Relaxed structures from a DFT study of gaseous TeMe(NHMe); name: methyl(methylamido)tellurium

They can include metastable forms and fragments. An ion may have rearranged or come apart. Learned potentials proposed many of the starting structures.

The neutral form of TeMe(NHMe) (2 C, 7 H, 1 N and 1 Te atoms, singlet), relaxed in ωB97X-D3(BJ):
11
pbc="F F F"
Te -0.504 -1.015 -1.362
C -0.294 1.1 -1.54
H 0.759 1.371 -1.589
H -0.783 1.606 -0.709
H -0.783 1.39 -2.472
C 0.006 -0.623 1.535
N 0.505 -1.302 0.345
H 0.06 0.473 1.483
H -1.039 -0.902 1.69
H 0.578 -0.952 2.408
H 1.495 -1.145 0.211

The cation of TeMe(NHMe) (2 C, 7 H, 1 N and 1 Te atoms, charge +1, doublet), relaxed in ωB97X-D3(BJ):
11
pbc="F F F"
Te -0.069 -1.048 0.957
C 1.919 -0.409 1.206
H 2.355 -1.035 1.985
H 1.921 0.633 1.521
H 2.456 -0.552 0.27
C -1.818 0.311 -1.071
N -0.508 0.228 -0.428
H -2.249 1.301 -0.91
H -1.717 0.127 -2.142
H -2.488 -0.437 -0.647
H 0.198 0.881 -0.74

The anion of TeMe(NHMe) (2 C, 7 H, 1 N and 1 Te atoms, charge -1, doublet), relaxed in ωB97X-D3(BJ):
11
pbc="F F F"
Te -1.575 0.627 -0.638
C -0.004 0.992 -2.056
H 0.907 0.602 -1.602
H 0.099 2.061 -2.249
H -0.216 0.475 -2.993
C 0.049 -1.136 1.662
N 0.504 -0.045 0.821
H -0.917 -0.964 2.169
H -0.077 -2.038 1.052
H 0.783 -1.38 2.454
H 0.448 0.807 1.38
